Relaxed structures from a DFT study of these cases:
- the reaction Al* + H(Me2amd)(g) → Al(Me2amd)* + H* (on O) (Me2amd = N,N'-dimethylacetamidinate) at a top Al atom (originally bonded to 3 O) on bare α-Al2O3(0001)
- a top Al atom (originally bonded to 3 O) carrying 1 Me2amd (the surface has 1 H on its O atoms; Me2amd = N,N'-dimethylacetamidinate) on bare α-Al2O3(0001)

They can include metastable forms and reference structures, such as a clean host or a free molecule. Learned potentials proposed many of the starting structures, and made any amorphous part.

A slab (Al56C4H10N2O84), relaxed in r2SCAN+rVV10 with the first 35 atoms held:
156
Lattice="12.5758 0 0 -6.2879 10.891 0 0 0 27.5" pbc="T T F"
Al 0.001 0 6
Al 8.085 1.556 6
Al 3.594 3.112 6
Al -0.897 4.668 6
Al 7.187 6.224 6
Al 2.696 7.78 6
Al -1.796 9.335 6
O 11.002 0.59 6.137
O 1.299 1.069 6.137
O 3.871 1.453 6.137
O 6.511 2.146 6.137
O 9.383 2.625 6.137
O -0.621 3.009 6.137
O 2.019 3.702 6.137
O 4.892 4.181 6.137
O 7.464 4.565 6.137
O -2.472 5.258 6.137
O 0.401 5.737 6.137
O 2.972 6.121 6.137
O 5.612 6.814 6.137
O -4.091 7.293 6.137
O -1.519 7.677 6.137
O 1.121 8.369 6.137
O 3.994 8.848 6.137
O 6.565 9.233 6.137
O -3.37 9.925 6.137
O -0.498 10.404 6.137
O 2.074 10.789 6.137
Al 5.391 1.038 7.002
Al 0.899 2.594 7.002
Al 8.984 4.149 7.002
Al 4.492 5.705 7.002
Al 0.001 7.261 7.002
Al -4.491 8.817 7.002
Al 3.594 10.373 7.002
Al 2.696 0.519 7.283
Al 10.778 2.073 7.283
Al 6.291 3.63 7.287
Al 1.8 5.19 7.281
Al -2.698 6.742 7.278
Al 5.39 8.298 7.286
Al 0.901 9.853 7.286
O 4.277 0.059 8.286
O 6.795 0.559 8.288
O 9.596 0.933 8.285
O -0.213 1.615 8.285
O 2.302 2.114 8.285
O 5.101 2.487 8.283
O 7.87 3.173 8.289
O 10.385 3.666 8.269
O 0.613 4.039 8.271
O 3.376 4.729 8.285
O 5.888 5.227 8.281
O 8.691 5.603 8.282
O -1.108 6.294 8.258
O 1.41 6.787 8.28
O 4.204 7.16 8.286
O 6.968 7.841 8.283
O -3.094 8.343 8.277
O -0.282 8.717 8.279
O 2.488 9.403 8.28
O 4.999 9.898 8.287
O -4.782 10.272 8.285
Al -0.902 4.679 9.109
Al 12.571 0.002 9.189
Al 8.091 1.557 9.186
Al 3.595 3.11 9.179
Al 7.175 6.216 9.185
Al 2.7 7.792 9.185
Al -1.794 9.33 9.173
Al 5.396 1.03 9.582
Al 0.901 2.587 9.578
Al 8.981 4.144 9.619
Al 4.489 5.708 9.583
Al 0.025 7.268 9.599
Al -4.5 8.824 9.567
Al 3.599 10.377 9.585
O -2.265 5.162 10.414
O 0.231 5.625 10.434
O -1.511 7.882 10.438
O 8.387 0.096 10.504
O 11.167 0.478 10.507
O 1.113 0.98 10.49
O 3.888 1.649 10.486
O 6.682 2.024 10.481
O 9.201 2.528 10.49
O -0.619 3.199 10.467
O 2.189 3.582 10.485
O 4.705 4.087 10.481
O 7.47 4.783 10.479
O 2.986 6.328 10.49
O 5.779 6.69 10.49
O 8.294 7.199 10.466
O 1.319 8.268 10.459
O 3.814 8.766 10.496
O 6.585 9.434 10.488
O -3.204 9.796 10.488
O -0.68 10.302 10.491
Al -2.702 6.758 11.326
Al 2.703 0.506 11.482
Al 10.743 2.133 11.548
Al 6.294 3.636 11.471
Al 1.799 5.213 11.486
Al 5.395 8.282 11.487
Al 0.895 9.821 11.499
Al -0.834 4.64 11.613
Al -0.007 0.012 11.77
Al 8.097 1.56 11.769
Al 3.596 3.113 11.761
Al 7.234 6.168 11.803
Al 2.661 7.774 11.778
Al -1.763 9.302 11.766
O 6.966 0.441 12.629
O -0.405 1.547 12.639
O 2.486 1.997 12.632
O 5.119 2.69 12.617
O 7.665 3.081 12.619
H 8.399 3.705 12.584
O 0.625 4.26 12.602
O 3.193 4.639 12.625
O 6.07 5.104 12.638
O 8.771 5.78 12.625
O -1.294 6.155 12.576
O 1.515 6.682 12.614
O 4.201 7.366 12.633
O 6.807 7.72 12.62
O -2.9 8.186 12.596
O -0.264 8.841 12.612
O 2.295 9.304 12.648
O 5.18 9.776 12.632
O -4.766 10.472 12.623
O -2.19 10.83 12.628
Al 5.386 1.027 12.712
O 9.609 1.159 12.654
Al 0.912 2.599 12.722
O -2.002 3.684 12.662
Al 4.499 5.708 12.715
Al -4.477 8.808 12.668
Al 3.602 10.38 12.659
Al -0.022 7.226 13.181
Al -2.469 5.145 13.483
H 1.151 8.531 14.958
N -0.31 7.037 15.059
N -2.068 5.491 15.263
H 8.876 4.213 15.544
C 0.63 7.951 15.725
C -1.14 6.309 15.793
C 9.624 4.731 16.152
H 1.388 7.414 16.301
H 0.119 8.666 16.375
H 10.161 3.963 16.716
H 9.08 5.371 16.851
C -1.085 6.398 17.294
H -0.154 6.826 17.646
H -1.208 5.415 17.744
H -1.905 7.023 17.655

A slab (Al56C4H10N2O84), relaxed in r2SCAN+rVV10 with the first 35 atoms held:
156
Lattice="12.5758 0 0 -6.2879 10.891 0 0 0 27.5" pbc="T T F"
Al 0.001 0 6
Al 8.085 1.556 6
Al 3.594 3.112 6
Al -0.897 4.668 6
Al 7.187 6.224 6
Al 2.696 7.78 6
Al -1.796 9.335 6
O 11.002 0.59 6.137
O 1.299 1.069 6.137
O 3.871 1.453 6.137
O 6.511 2.146 6.137
O 9.383 2.625 6.137
O -0.621 3.009 6.137
O 2.019 3.702 6.137
O 4.892 4.181 6.137
O 7.464 4.565 6.137
O -2.472 5.258 6.137
O 0.401 5.737 6.137
O 2.972 6.121 6.137
O 5.612 6.814 6.137
O -4.091 7.293 6.137
O -1.519 7.677 6.137
O 1.121 8.369 6.137
O 3.994 8.848 6.137
O 6.565 9.233 6.137
O -3.37 9.925 6.137
O -0.498 10.404 6.137
O 2.074 10.789 6.137
Al 5.391 1.038 7.002
Al 0.899 2.594 7.002
Al 8.984 4.149 7.002
Al 4.492 5.705 7.002
Al 0.001 7.261 7.002
Al -4.491 8.817 7.002
Al 3.594 10.373 7.002
Al 2.694 0.518 7.282
Al 10.779 2.073 7.283
Al 6.293 3.631 7.286
Al 1.799 5.191 7.281
Al -2.698 6.741 7.278
Al 5.39 8.299 7.285
Al 0.901 9.852 7.286
O 4.28 0.06 8.287
O 6.796 0.561 8.291
O 9.598 0.934 8.287
O -0.21 1.613 8.282
O 2.309 2.112 8.288
O 5.101 2.487 8.287
O 7.867 3.169 8.294
O 10.383 3.662 8.27
O 0.616 4.038 8.269
O 3.377 4.731 8.283
O 5.886 5.228 8.279
O 8.69 5.601 8.278
O -1.107 6.294 8.257
O 1.409 6.789 8.279
O 4.202 7.161 8.287
O 6.964 7.841 8.281
O -3.095 8.341 8.272
O -0.285 8.723 8.284
O 2.486 9.405 8.279
O 4.997 9.899 8.286
O -4.782 10.271 8.281
Al -0.902 4.676 9.11
Al 12.571 0.001 9.188
Al 8.099 1.554 9.193
Al 3.595 3.118 9.183
Al 7.177 6.218 9.182
Al 2.697 7.795 9.187
Al -1.804 9.327 9.176
Al 5.4 1.03 9.559
Al 0.904 2.585 9.579
Al 8.982 4.144 9.629
Al 4.486 5.713 9.579
Al 0.024 7.268 9.601
Al -4.503 8.823 9.568
Al 3.6 10.377 9.587
O -2.265 5.16 10.408
O 0.234 5.624 10.431
O -1.512 7.886 10.439
O 8.391 0.098 10.507
O 11.166 0.479 10.508
O 1.117 0.975 10.488
O 3.913 1.639 10.51
O 6.673 2.023 10.496
O 9.183 2.528 10.505
O -0.612 3.195 10.456
O 2.201 3.577 10.481
O 4.705 4.092 10.479
O 7.463 4.782 10.47
O 2.985 6.327 10.492
O 5.773 6.685 10.496
O 8.29 7.2 10.455
O 1.318 8.269 10.459
O 3.812 8.765 10.495
O 6.578 9.435 10.482
O -3.203 9.795 10.475
O -0.676 10.326 10.514
Al -2.707 6.756 11.334
Al 6.299 3.651 11.443
Al 2.694 0.494 11.489
Al 1.8 5.212 11.487
Al 5.391 8.282 11.486
Al 0.902 9.818 11.515
Al 10.746 2.133 11.555
Al -0.825 4.634 11.612
Al 12.568 0.005 11.768
Al 8.111 1.569 11.785
Al 3.596 3.117 11.775
Al 7.234 6.164 11.8
Al 2.653 7.769 11.783
Al -1.767 9.295 11.776
Al 5.379 1.017 12.504
O 6.97 0.445 12.629
O -0.399 1.534 12.64
O 2.483 1.995 12.63
O 5.132 2.694 12.617
O 7.692 3.113 12.623
O -1.96 3.649 12.639
O 0.638 4.254 12.594
O 3.197 4.644 12.629
O 6.073 5.096 12.647
O 8.764 5.826 12.606
O -1.318 6.13 12.573
O 1.502 6.678 12.613
O 4.195 7.367 12.634
O 6.797 7.718 12.618
O -2.903 8.193 12.599
O -0.265 8.827 12.613
O 5.179 9.772 12.631
O -4.771 10.46 12.623
O -2.201 10.824 12.619
O 9.612 1.154 12.669
Al 0.909 2.593 12.735
Al 4.502 5.713 12.702
Al -4.481 8.797 12.695
O 2.297 9.299 12.654
Al 3.602 10.375 12.663
Al -0.049 7.202 13.179
Al -2.535 5.068 13.43
H 7.258 3.068 13.477
N -0.358 6.977 15.048
H 1.261 8.3 15.001
N -2.091 5.387 15.218
H 9.178 3.779 15.483
C 0.61 7.834 15.745
C -1.193 6.228 15.761
C 9.695 4.522 16.099
H 0.123 8.647 16.292
H 1.246 7.268 16.429
H 8.93 5.072 16.655
H -2.263 3.963 16.804
C -1.127 6.292 17.263
H -0.478 5.495 17.64
H -0.722 7.237 17.609
H -2.108 6.153 17.709
